Relaxed structures from a DFT study of Ni at the Σ5 (310)[001] symmetric tilt grain boundary in fcc Ag

They can include metastable forms and reference structures, such as a clean host or a free molecule. Learned potentials proposed many of the starting structures, and made any amorphous part.

A periodic cell (Ag160Ni), relaxed in r2SCAN with the first 24 atoms held:
161
Lattice="8.2101 6.4907 0 -8.2101 6.4907 0 0 0 26.7494" pbc="T T T"
Ag -1.026 2.141 0
Ag -3.079 4.255 0
Ag 1.026 4.256 0
Ag 5.131 4.255 0
Ag -5.131 8.632 0
Ag -1.026 8.632 0
Ag 3.079 8.632 0
Ag 1.026 10.746 0
Ag -7.184 6.846 1.324
Ag -3.079 6.845 1.324
Ag 1.026 6.845 1.324
Ag 5.131 6.845 1.324
Ag -5.131 4.858 1.803
Ag -1.026 4.858 1.803
Ag 3.079 4.858 1.803
Ag -1.026 11.349 1.803
Ag -5.131 4.858 24.947
Ag -1.026 4.858 24.947
Ag 3.079 4.858 24.947
Ag -1.026 11.349 24.947
Ag -7.184 6.846 25.425
Ag -3.079 6.845 25.425
Ag 1.026 6.845 25.425
Ag 5.131 6.845 25.425
Ag -3.081 2.904 2.419
Ag 1.027 2.905 2.417
Ag -3.08 9.396 2.42
Ag 1.023 9.395 2.417
Ag -1.027 0.991 3.118
Ag -5.131 7.485 3.114
Ag -1.028 7.485 3.115
Ag 3.078 7.482 3.118
Ag -3.081 5.477 3.772
Ag 1.027 5.474 3.777
Ag 5.13 5.473 3.779
Ag 1.023 11.965 3.777
Ag 3.08 3.549 4.403
Ag -1.026 3.55 4.394
Ag -1.03 10.039 4.404
Ag 3.075 10.041 4.395
Ag 1.028 1.599 5.034
Ag -3.081 8.09 5.041
Ag 1.021 8.09 5.034
Ag 5.129 8.088 5.037
Ag -5.131 6.134 5.703
Ag -1.03 6.134 5.702
Ag 3.078 6.13 5.709
Ag 7.181 6.13 5.709
Ag -3.082 4.183 6.337
Ag 1.025 4.176 6.352
Ag 5.128 4.177 6.362
Ag 1.022 10.667 6.353
Ag -1.024 2.23 6.974
Ag -5.131 8.72 6.997
Ag -1.03 8.72 6.997
Ag 3.073 8.721 6.974
Ag -7.18 6.766 7.627
Ag -3.082 6.767 7.64
Ag 1.016 6.766 7.627
Ag 5.128 6.765 7.64
Ag -5.131 4.809 8.296
Ag -1.033 4.808 8.296
Ag 3.07 4.81 8.31
Ag -1.024 11.302 8.309
Ag -3.082 2.877 8.901
Ag 1.018 2.857 8.942
Ag 1.027 9.346 8.943
Ag -3.082 9.344 8.951
Ag -1.01 0.935 9.545
Ag 3.056 7.426 9.545
Ag -5.143 7.415 9.579
Ag -1.021 7.415 9.581
Ag -3.083 5.408 10.227
Ag 0.993 5.431 10.224
Ag 5.127 5.413 10.232
Ag 1.051 11.92 10.222
Ag -1.022 3.511 10.94
Ag 3.04 3.482 10.901
Ag -0.995 9.972 10.9
Ag 3.067 10 10.94
Ag 5.128 8.106 11.4
Ag -3.084 8.007 11.545
Ag 0.973 1.568 11.601
Ag 1.069 8.058 11.602
Ag 3.021 6.04 11.999
Ag 7.233 6.037 11.999
Ag -5.11 6.057 12.057
Ag -1.058 6.06 12.059
Ag -3.088 10.496 12.984
Ag 0.923 4.208 13.22
Ag 1.12 10.697 13.214
Ag -1.176 2.192 13.446
Ag -5.17 8.653 13.359
Ag -0.998 8.657 13.359
Ag 3.225 8.684 13.448
Ag -3.08 4.384 13.639
Ag 5.129 6.608 13.714
Ag 2.639 6.089 14.663
Ag 7.622 6.089 14.662
Ag -5.269 6.155 14.714
Ag -0.892 6.157 14.715
Ag -3.082 8.11 15.138
Ag 1.036 1.79 15.209
Ag 1.012 8.281 15.206
Ni 5.13 8.444 15.436
Ag -1.061 3.624 15.835
Ag 3.124 3.622 15.79
Ag -1.077 10.111 15.791
Ag 3.109 10.113 15.836
Ag 5.13 5.644 16.36
Ag -3.08 5.544 16.468
Ag 0.968 5.502 16.666
Ag 1.084 11.992 16.667
Ag -1.058 1.042 17.088
Ag 3.105 7.53 17.09
Ag -5.116 7.534 17.165
Ag -1.047 7.534 17.165
Ag 1.024 2.938 17.817
Ag -3.079 2.968 17.835
Ag 1.026 9.429 17.817
Ag -3.08 9.48 17.752
Ag 3.114 4.913 18.406
Ag -1.065 11.403 18.406
Ag -5.09 4.902 18.48
Ag -1.071 4.903 18.479
Ag 5.131 6.847 19.07
Ag -7.192 6.864 19.129
Ag -3.08 6.867 19.104
Ag 1.033 6.864 19.128
Ag -1.032 2.292 19.747
Ag -5.122 8.806 19.747
Ag -1.038 8.805 19.747
Ag 3.083 8.782 19.748
Ag -3.079 4.244 20.421
Ag 1.03 4.249 20.377
Ag 5.132 4.244 20.381
Ag 1.021 10.74 20.377
Ag 3.088 6.185 21.03
Ag 7.176 6.185 21.03
Ag -5.13 6.202 21.051
Ag -1.029 6.202 21.051
Ag 1.024 1.654 21.708
Ag -3.079 8.144 21.711
Ag 1.029 8.143 21.707
Ag 5.132 8.131 21.701
Ag -1.023 3.588 22.343
Ag 3.077 3.59 22.343
Ag -1.025 10.08 22.343
Ag 3.073 10.079 22.343
Ag -3.078 5.511 22.977
Ag 1.03 5.508 22.963
Ag 5.132 5.504 22.968
Ag 1.025 12 22.964
Ag -1.028 1.015 23.634
Ag -5.134 7.512 23.64
Ag -1.024 7.512 23.642
Ag 3.08 7.505 23.634
Ag -3.078 2.918 24.322
Ag 1.025 2.918 24.327
Ag -3.077 9.409 24.328
Ag 1.03 9.409 24.327

A periodic cell (Ag159Ni, net moment 0.3 μB), relaxed in r2SCAN with the first 24 atoms held:
160
Lattice="8.2101 6.4907 0 -8.2101 6.4907 0 0 0 26.7494" pbc="T T T"
Ag -1.026 2.141 0
Ag -3.079 4.255 0
Ag 1.026 4.256 0
Ag 5.131 4.255 0
Ag -5.131 8.632 0
Ag -1.026 8.632 0
Ag 3.079 8.632 0
Ag 1.026 10.746 0
Ag -7.184 6.846 1.324
Ag -3.079 6.845 1.324
Ag 1.026 6.845 1.324
Ag 5.131 6.845 1.324
Ag -5.131 4.858 1.803
Ag -1.026 4.858 1.803
Ag 3.079 4.858 1.803
Ag -1.026 11.349 1.803
Ag -5.131 4.858 24.947
Ag -1.026 4.858 24.947
Ag 3.079 4.858 24.947
Ag -1.026 11.349 24.947
Ag -7.184 6.846 25.425
Ag -3.079 6.845 25.425
Ag 1.026 6.845 25.425
Ag 5.131 6.845 25.425
Ag -3.081 2.912 2.424
Ag 1.025 2.912 2.425
Ag -3.08 9.402 2.425
Ag 1.025 9.402 2.425
Ag -1.027 1.007 3.119
Ag -5.131 7.496 3.123
Ag -1.027 7.496 3.123
Ag 3.078 7.498 3.119
Ag -3.08 5.493 3.786
Ag 1.023 5.494 3.784
Ag 5.13 5.494 3.782
Ag 1.027 11.984 3.784
Ag -1.03 3.572 4.412
Ag 3.076 3.574 4.41
Ag -1.026 10.064 4.409
Ag 3.08 10.063 4.412
Ag 1.022 1.627 5.048
Ag 1.026 8.118 5.048
Ag 5.13 8.119 5.048
Ag -3.081 8.12 5.051
Ag -5.132 6.166 5.722
Ag -1.029 6.166 5.723
Ag 3.076 6.167 5.716
Ag 7.184 6.167 5.716
Ag -3.083 4.215 6.374
Ag 1.016 4.216 6.367
Ag 5.128 4.222 6.363
Ag 1.029 10.706 6.366
Ag -1.031 2.272 7.011
Ag -5.14 8.768 7.003
Ag -1.022 8.768 7.002
Ag 3.078 8.762 7.011
Ag 5.127 6.825 7.649
Ag -7.189 6.817 7.654
Ag -3.083 6.815 7.652
Ag 1.023 6.817 7.653
Ag -5.137 4.863 8.332
Ag -1.028 4.864 8.332
Ag 3.062 4.872 8.311
Ag -1.017 11.362 8.311
Ag -3.084 9.41 8.94
Ag -3.083 2.919 8.973
Ag 1.005 2.917 8.97
Ag 1.038 9.409 8.969
Ag -1.02 0.998 9.612
Ag -5.145 7.486 9.579
Ag -1.021 7.486 9.579
Ag 3.063 7.489 9.611
Ag 5.125 5.484 10.207
Ag -3.085 5.485 10.253
Ag 1.02 5.497 10.271
Ag 1.021 11.988 10.273
Ag 3.063 3.573 10.892
Ag -1.021 10.064 10.892
Ag -1.027 3.592 10.974
Ag 3.072 10.083 10.975
Ag -3.084 8.142 11.532
Ag 1.036 1.642 11.624
Ag 1.006 8.131 11.623
Ag 5.125 8.105 11.55
Ag 3.111 6.088 12.055
Ag 7.137 6.087 12.055
Ag -5.122 6.177 12.053
Ag -1.05 6.177 12.053
Ag -1.063 2.196 13.37
Ag -3.085 4.358 13.37
Ag 0.982 4.355 13.358
Ag 3.105 8.688 13.371
Ag -5.05 8.859 13.366
Ag -1.114 8.858 13.365
Ag 1.058 10.848 13.363
Ni 5.129 4.209 14.094
Ag 3.123 6.093 14.691
Ag 7.135 6.095 14.69
Ag -5.12 6.168 14.691
Ag -1.042 6.167 14.69
Ag 1.033 1.631 15.122
Ag 1.013 8.123 15.125
Ag -3.081 8.14 15.204
Ag 5.128 8.116 15.197
Ag -1.025 3.587 15.774
Ag 3.074 3.572 15.84
Ag -1.028 10.064 15.839
Ag 3.07 10.077 15.775
Ag -3.081 5.49 16.489
Ag 1.023 5.497 16.474
Ag 5.129 5.481 16.529
Ag 1.025 11.988 16.473
Ag -1.017 1.003 17.143
Ag 3.062 7.493 17.143
Ag -5.144 7.482 17.166
Ag -1.02 7.482 17.167
Ag -3.08 2.921 17.774
Ag 1.021 2.921 17.768
Ag -3.08 9.403 17.817
Ag 1.028 9.413 17.769
Ag -5.136 4.86 18.414
Ag -1.026 4.859 18.415
Ag 3.064 4.871 18.436
Ag -1.017 11.362 18.436
Ag -7.187 6.817 19.094
Ag -3.081 6.81 19.093
Ag 1.026 6.817 19.094
Ag 5.129 6.82 19.088
Ag -1.03 2.274 19.738
Ag -5.141 8.766 19.744
Ag -1.021 8.766 19.744
Ag 3.078 8.765 19.738
Ag -3.08 4.215 20.374
Ag 1.02 4.215 20.379
Ag 5.13 4.224 20.382
Ag 1.031 10.707 20.38
Ag -5.132 6.166 21.026
Ag -1.028 6.166 21.025
Ag 3.077 6.169 21.033
Ag 7.183 6.169 21.033
Ag 1.025 1.627 21.7
Ag -3.079 8.119 21.696
Ag 1.028 8.119 21.7
Ag 5.131 8.118 21.698
Ag -1.029 3.572 22.338
Ag 3.077 3.573 22.338
Ag -1.027 10.063 22.338
Ag 3.08 10.062 22.338
Ag -3.078 5.495 22.961
Ag 1.025 5.494 22.963
Ag 5.132 5.495 22.965
Ag 1.028 11.984 22.963
Ag -1.027 1.007 23.631
Ag -5.131 7.497 23.628
Ag -1.027 7.496 23.627
Ag 3.079 7.497 23.63
Ag -3.077 2.913 24.323
Ag 1.027 2.913 24.323
Ag -3.078 9.403 24.322
Ag 1.027 9.403 24.323

A slab (Ag159), relaxed in r2SCAN with the first 24 atoms held:
159
Lattice="8.2101 6.4907 0 -8.2101 6.4907 0 0 0 38.35" pbc="T T F"
Ag -5.134 4.865 18.027
Ag -1.029 4.865 18.027
Ag 3.076 4.865 18.027
Ag -1.029 11.356 18.027
Ag -7.186 6.85 18.503
Ag -3.081 6.85 18.503
Ag 1.024 6.85 18.503
Ag 5.129 6.85 18.503
Ag -1.029 2.145 19.806
Ag -3.081 4.26 19.82
Ag 1.024 4.26 19.82
Ag 5.129 4.26 19.82
Ag -5.134 8.635 19.806
Ag -1.029 8.635 19.806
Ag 3.076 8.635 19.806
Ag 1.024 10.751 19.82
Ag -7.186 6.855 21.146
Ag -3.081 6.856 21.146
Ag 1.024 6.856 21.146
Ag 5.129 6.856 21.146
Ag -5.134 4.873 21.617
Ag -1.029 4.873 21.617
Ag 3.076 4.873 21.617
Ag -1.029 11.363 21.617
Ag -1.03 2.331 6.471
Ag -5.135 8.823 6.469
Ag -1.03 8.824 6.47
Ag 3.075 8.823 6.469
Ag -3.083 4.231 7.041
Ag 1.022 4.231 7.041
Ag 5.127 4.232 7.04
Ag 1.023 10.723 7.039
Ag -5.135 6.155 7.585
Ag -1.031 6.156 7.586
Ag 3.074 6.155 7.585
Ag 7.18 6.155 7.584
Ag 1.023 1.572 8.219
Ag -3.084 8.064 8.219
Ag 1.022 8.063 8.218
Ag 5.126 8.062 8.218
Ag -1.031 3.596 8.943
Ag 3.074 3.595 8.942
Ag -1.03 10.087 8.942
Ag 3.074 10.086 8.942
Ag -3.083 5.544 9.578
Ag 1.022 5.544 9.578
Ag 5.128 5.544 9.577
Ag 1.023 12.034 9.577
Ag -1.031 0.988 10.207
Ag -5.135 7.48 10.207
Ag -1.031 7.48 10.207
Ag 3.074 7.479 10.207
Ag -3.082 2.919 10.859
Ag 1.023 2.919 10.86
Ag -3.082 9.41 10.859
Ag 1.023 9.41 10.859
Ag -5.134 4.87 11.515
Ag -1.029 4.87 11.517
Ag 3.076 4.87 11.515
Ag -1.028 11.36 11.515
Ag -7.186 6.82 12.168
Ag -3.082 6.821 12.168
Ag 1.023 6.82 12.168
Ag 5.128 6.82 12.168
Ag -1.028 2.275 12.815
Ag -5.133 8.766 12.816
Ag -1.028 8.766 12.816
Ag 3.077 8.766 12.816
Ag -3.081 4.218 13.463
Ag 1.025 4.218 13.463
Ag 5.13 4.218 13.463
Ag 1.025 10.709 13.463
Ag -5.133 6.17 14.11
Ag -1.027 6.17 14.112
Ag 3.078 6.169 14.111
Ag 7.182 6.169 14.11
Ag 1.024 1.63 14.77
Ag -3.081 8.12 14.77
Ag 1.025 8.12 14.771
Ag 5.129 8.12 14.769
Ag -1.03 3.578 15.417
Ag 3.076 3.578 15.418
Ag -1.029 10.068 15.417
Ag 3.075 10.068 15.418
Ag -3.083 5.5 16.044
Ag 1.024 5.5 16.045
Ag 5.129 5.5 16.046
Ag 1.023 11.991 16.044
Ag -1.029 1.012 16.703
Ag -5.134 7.503 16.702
Ag -1.029 7.503 16.704
Ag 3.076 7.503 16.703
Ag -3.081 2.917 17.392
Ag 1.024 2.917 17.392
Ag -3.081 9.407 17.392
Ag 1.024 9.408 17.393
Ag -3.086 2.923 22.243
Ag 1.025 2.924 22.242
Ag -3.083 9.414 22.243
Ag 1.022 9.414 22.244
Ag -1.03 1.019 22.931
Ag -5.133 7.508 22.935
Ag -1.03 7.505 22.938
Ag 3.075 7.508 22.934
Ag -3.081 5.502 23.604
Ag 1.026 5.502 23.603
Ag 5.129 5.502 23.605
Ag 1.024 11.993 23.607
Ag -1.027 3.58 24.222
Ag 3.078 3.58 24.23
Ag -1.027 10.069 24.226
Ag 3.076 10.072 24.229
Ag 1.026 1.636 24.862
Ag -3.079 8.124 24.868
Ag 1.023 8.123 24.867
Ag 5.127 8.127 24.862
Ag -5.132 6.177 25.534
Ag -1.029 6.172 25.536
Ag 3.073 6.177 25.534
Ag 7.181 6.182 25.527
Ag -3.081 4.225 26.186
Ag 1.018 4.226 26.184
Ag 5.129 4.222 26.185
Ag 1.019 10.712 26.185
Ag -1.032 2.283 26.82
Ag -5.135 8.769 26.826
Ag -1.032 8.759 26.83
Ag 3.072 8.769 26.826
Ag -7.189 6.826 27.472
Ag -3.076 6.821 27.486
Ag 1.01 6.821 27.485
Ag 5.123 6.825 27.471
Ag -5.14 4.887 28.135
Ag 3.074 4.887 28.134
Ag -1.033 11.375 28.123
Ag -1.034 4.897 28.152
Ag -3.087 2.958 28.766
Ag 1.021 2.959 28.767
Ag -3.077 9.433 28.765
Ag 1.01 9.433 28.765
Ag -1.033 0.982 29.382
Ag -5.143 7.491 29.391
Ag 3.075 7.49 29.391
Ag -1.033 7.447 29.488
Ag -3.04 5.496 30.142
Ag 0.973 5.496 30.142
Ag 5.129 5.461 30.112
Ag 1.015 11.951 30.112
Ag -1.034 3.542 30.702
Ag 3.037 3.582 30.749
Ag -1.034 10.04 30.746
Ag 3.106 10.072 30.748
Ag 1.009 1.631 31.292
Ag -3.116 8.148 31.268
Ag 1.049 8.148 31.268
Ag 5.134 8.122 31.291
Ag -5.149 6.229 31.852
Ag 3.083 6.229 31.852
Ag 7.177 6.217 31.864

A slab (Ag159), relaxed in r2SCAN with the first 24 atoms held:
159
Lattice="8.2101 6.4907 0 -8.2101 6.4907 0 0 0 38.35" pbc="T T F"
Ag -5.134 4.865 18.027
Ag -1.029 4.865 18.027
Ag 3.076 4.865 18.027
Ag -1.029 11.356 18.027
Ag -7.186 6.85 18.503
Ag -3.081 6.85 18.503
Ag 1.024 6.85 18.503
Ag 5.129 6.85 18.503
Ag -1.029 2.145 19.806
Ag -3.081 4.26 19.82
Ag 1.024 4.26 19.82
Ag 5.129 4.26 19.82
Ag -5.134 8.635 19.806
Ag -1.029 8.635 19.806
Ag 3.076 8.635 19.806
Ag 1.024 10.751 19.82
Ag -7.186 6.855 21.146
Ag -3.081 6.856 21.146
Ag 1.024 6.856 21.146
Ag 5.129 6.856 21.146
Ag -5.134 4.873 21.617
Ag -1.029 4.873 21.617
Ag 3.076 4.873 21.617
Ag -1.029 11.363 21.617
Ag -1.031 2.333 6.47
Ag -5.135 8.823 6.469
Ag -1.03 8.821 6.471
Ag 3.075 8.823 6.469
Ag -3.084 4.232 7.04
Ag 1.023 4.232 7.039
Ag 5.127 4.231 7.041
Ag 1.022 10.722 7.041
Ag -5.136 6.155 7.585
Ag -1.03 6.155 7.584
Ag 3.075 6.155 7.585
Ag 7.179 6.155 7.586
Ag 1.022 1.573 8.218
Ag -3.084 8.062 8.218
Ag 1.023 8.063 8.219
Ag 5.126 8.064 8.219
Ag -1.031 3.596 8.942
Ag 3.074 3.595 8.942
Ag -1.031 10.086 8.943
Ag 3.074 10.086 8.942
Ag -3.083 5.543 9.577
Ag 1.023 5.543 9.577
Ag 5.127 5.544 9.577
Ag 1.022 12.034 9.578
Ag -1.031 0.989 10.207
Ag -5.136 7.479 10.207
Ag -1.031 7.479 10.207
Ag 3.075 7.48 10.207
Ag -3.082 2.919 10.859
Ag 1.023 2.919 10.859
Ag -3.082 9.409 10.859
Ag 1.023 9.41 10.86
Ag -5.134 4.869 11.515
Ag -1.029 4.869 11.515
Ag 3.076 4.87 11.515
Ag -1.029 11.36 11.517
Ag -7.187 6.82 12.168
Ag -3.082 6.82 12.168
Ag 1.024 6.82 12.168
Ag 5.129 6.821 12.168
Ag -1.028 2.276 12.816
Ag -5.133 8.766 12.816
Ag -1.028 8.766 12.815
Ag 3.077 8.766 12.816
Ag -3.081 4.218 13.463
Ag 1.025 4.218 13.463
Ag 5.129 4.218 13.463
Ag 1.025 10.709 13.463
Ag -5.132 6.169 14.111
Ag -1.028 6.169 14.11
Ag 3.078 6.17 14.11
Ag 7.183 6.17 14.111
Ag 1.024 1.629 14.771
Ag -3.081 8.12 14.769
Ag 1.024 8.121 14.77
Ag 5.129 8.12 14.77
Ag -1.029 3.577 15.417
Ag 3.075 3.578 15.418
Ag -1.03 10.069 15.417
Ag 3.076 10.069 15.418
Ag -3.082 5.5 16.046
Ag 1.023 5.5 16.044
Ag 5.128 5.5 16.044
Ag 1.024 11.99 16.045
Ag -1.029 1.012 16.704
Ag -5.134 7.503 16.703
Ag -1.029 7.503 16.703
Ag 3.076 7.503 16.702
Ag -3.081 2.917 17.392
Ag 1.024 2.917 17.393
Ag -3.08 9.407 17.392
Ag 1.024 9.408 17.392
Ag -3.082 2.924 22.244
Ag 1.024 2.924 22.245
Ag -3.084 9.414 22.244
Ag 1.026 9.415 22.242
Ag -1.028 1.015 22.938
Ag -5.134 7.509 22.934
Ag -1.028 7.511 22.931
Ag 3.079 7.508 22.935
Ag -3.079 5.503 23.606
Ag 1.026 5.503 23.607
Ag 5.131 5.503 23.604
Ag 1.027 11.993 23.604
Ag -1.025 3.58 24.227
Ag 3.078 3.582 24.229
Ag -1.025 10.072 24.223
Ag 3.081 10.072 24.231
Ag 1.026 1.634 24.868
Ag -3.081 8.129 24.862
Ag 1.029 8.129 24.863
Ag 5.134 8.125 24.869
Ag -5.134 6.179 25.535
Ag -1.027 6.183 25.528
Ag 3.082 6.178 25.535
Ag 7.184 6.174 25.537
Ag -3.078 4.224 26.186
Ag 1.022 4.223 26.186
Ag 5.133 4.227 26.187
Ag 1.022 10.718 26.185
Ag -1.028 2.27 26.832
Ag -5.134 8.772 26.828
Ag -1.028 8.776 26.821
Ag 3.079 8.771 26.828
Ag -7.196 6.824 27.486
Ag -3.083 6.828 27.473
Ag 1.026 6.828 27.473
Ag 5.138 6.823 27.487
Ag -5.132 4.89 28.135
Ag -1.029 4.886 28.125
Ag 3.074 4.889 28.137
Ag -1.029 11.39 28.154
Ag -3.073 2.945 28.766
Ag 1.015 2.945 28.766
Ag -3.082 9.452 28.768
Ag 1.026 9.452 28.768
Ag -5.131 7.494 29.392
Ag -1.028 7.476 29.383
Ag 3.073 7.493 29.393
Ag -1.029 0.959 29.49
Ag -3.077 5.464 30.113
Ag 1.02 5.463 30.114
Ag 5.176 5.498 30.145
Ag 0.978 11.99 30.143
Ag -1.029 3.552 30.748
Ag 3.111 3.584 30.75
Ag -1.028 10.035 30.704
Ag 3.041 10.075 30.75
Ag 1.054 1.661 31.269
Ag -3.071 8.125 31.292
Ag 1.015 8.124 31.294
Ag 5.099 8.151 31.27
Ag -5.123 6.233 31.854
Ag -1.029 6.219 31.865
Ag 3.067 6.232 31.854

A slab (Ag159), relaxed in r2SCAN with the first 24 atoms held:
159
Lattice="8.2101 6.4907 0 -8.2101 6.4907 0 0 0 38.35" pbc="T T F"
Ag -5.134 4.865 18.027
Ag -1.029 4.865 18.027
Ag 3.076 4.865 18.027
Ag -1.029 11.356 18.027
Ag -7.186 6.85 18.503
Ag -3.081 6.85 18.503
Ag 1.024 6.85 18.503
Ag 5.129 6.85 18.503
Ag -1.029 2.145 19.806
Ag -3.081 4.26 19.82
Ag 1.024 4.26 19.82
Ag 5.129 4.26 19.82
Ag -5.134 8.635 19.806
Ag -1.029 8.635 19.806
Ag 3.076 8.635 19.806
Ag 1.024 10.751 19.82
Ag -7.186 6.855 21.146
Ag -3.081 6.856 21.146
Ag 1.024 6.856 21.146
Ag 5.129 6.856 21.146
Ag -5.134 4.873 21.617
Ag -1.029 4.873 21.617
Ag 3.076 4.873 21.617
Ag -1.029 11.363 21.617
Ag -1.029 2.332 6.47
Ag -5.135 8.824 6.47
Ag -1.03 8.822 6.471
Ag 3.076 8.823 6.47
Ag -3.082 4.231 7.041
Ag 1.023 4.231 7.04
Ag 5.128 4.231 7.041
Ag 1.023 10.721 7.041
Ag -5.135 6.155 7.586
Ag -1.03 6.155 7.586
Ag 3.076 6.155 7.585
Ag 7.181 6.155 7.586
Ag 1.023 1.572 8.219
Ag -3.083 8.063 8.219
Ag 1.023 8.062 8.219
Ag 5.128 8.063 8.218
Ag -1.03 3.595 8.943
Ag 3.075 3.595 8.943
Ag -1.03 10.085 8.943
Ag 3.075 10.086 8.943
Ag -3.082 5.543 9.578
Ag 1.024 5.543 9.578
Ag 5.128 5.543 9.578
Ag 1.023 12.034 9.578
Ag -1.03 0.988 10.208
Ag -5.135 7.479 10.208
Ag -1.03 7.479 10.208
Ag 3.075 7.479 10.207
Ag -3.082 2.919 10.86
Ag 1.024 2.919 10.86
Ag -3.082 9.41 10.86
Ag 1.024 9.41 10.86
Ag -5.133 4.869 11.516
Ag -1.028 4.869 11.516
Ag 3.077 4.869 11.516
Ag -1.028 11.36 11.517
Ag -7.186 6.819 12.168
Ag -3.081 6.819 12.168
Ag 1.024 6.82 12.168
Ag 5.13 6.819 12.168
Ag -1.027 2.275 12.816
Ag -5.132 8.765 12.816
Ag -1.027 8.766 12.815
Ag 3.078 8.765 12.816
Ag -3.08 4.217 13.463
Ag 1.025 4.218 13.463
Ag 5.13 4.217 13.463
Ag 1.025 10.708 13.463
Ag -5.132 6.169 14.112
Ag -1.027 6.17 14.111
Ag 3.078 6.169 14.111
Ag 7.183 6.169 14.112
Ag 1.025 1.629 14.77
Ag -3.08 8.12 14.77
Ag 1.025 8.12 14.77
Ag 5.13 8.12 14.771
Ag -1.028 3.578 15.417
Ag 3.076 3.578 15.417
Ag -1.029 10.068 15.418
Ag 3.076 10.068 15.417
Ag -3.081 5.499 16.045
Ag 1.024 5.5 16.045
Ag 5.129 5.5 16.045
Ag 1.024 11.99 16.045
Ag -1.029 1.013 16.703
Ag -5.134 7.504 16.703
Ag -1.028 7.503 16.703
Ag 3.076 7.503 16.703
Ag -3.081 2.917 17.392
Ag 1.024 2.917 17.392
Ag -3.081 9.408 17.393
Ag 1.024 9.408 17.392
Ag -3.084 2.925 22.243
Ag 1.023 2.925 22.245
Ag -3.082 9.414 22.245
Ag 1.022 9.415 22.244
Ag -1.029 1.02 22.931
Ag -5.134 7.51 22.932
Ag -1.029 7.509 22.931
Ag 3.076 7.509 22.933
Ag -3.083 5.503 23.603
Ag 1.027 5.504 23.604
Ag 5.131 5.502 23.607
Ag 1.024 11.994 23.607
Ag -1.028 3.583 24.228
Ag 3.081 3.582 24.229
Ag -1.026 10.068 24.229
Ag 3.074 10.071 24.229
Ag 1.023 1.635 24.86
Ag -3.08 8.122 24.865
Ag 1.024 8.123 24.865
Ag 5.131 8.125 24.861
Ag -5.138 6.177 25.536
Ag -1.029 6.177 25.53
Ag 3.079 6.178 25.534
Ag 7.181 6.174 25.533
Ag -3.09 4.228 26.184
Ag 1.028 4.229 26.184
Ag 5.132 4.224 26.193
Ag 1.015 10.713 26.192
Ag -1.032 2.277 26.815
Ag -5.134 8.769 26.818
Ag -1.033 8.766 26.829
Ag 3.072 8.77 26.818
Ag -7.194 6.82 27.473
Ag -3.084 6.819 27.478
Ag 1.018 6.819 27.478
Ag 5.13 6.822 27.472
Ag -5.153 4.885 28.144
Ag -1.031 4.883 28.13
Ag 3.087 4.885 28.144
Ag -1.033 11.352 28.167
Ag -3.083 2.952 28.756
Ag 1.019 2.951 28.756
Ag -3.053 9.442 28.784
Ag 0.988 9.442 28.785
Ag -1.032 0.987 29.383
Ag -5.131 7.497 29.38
Ag -1.033 7.514 29.404
Ag 3.067 7.497 29.381
Ag -3.083 5.459 30.115
Ag 1.019 5.458 30.116
Ag 5.173 5.457 30.115
Ag 0.974 11.949 30.116
Ag -1.034 3.546 30.746
Ag 3.092 3.555 30.737
Ag 3.053 10.046 30.738
Ag 1.04 1.642 31.28
Ag -3.1 8.086 31.27
Ag 1.036 8.085 31.271
Ag 5.106 8.131 31.279
Ag -5.171 6.195 31.842
Ag 3.107 6.194 31.843
Ag -1.032 6.215 31.858
Ag 7.178 6.333 31.885
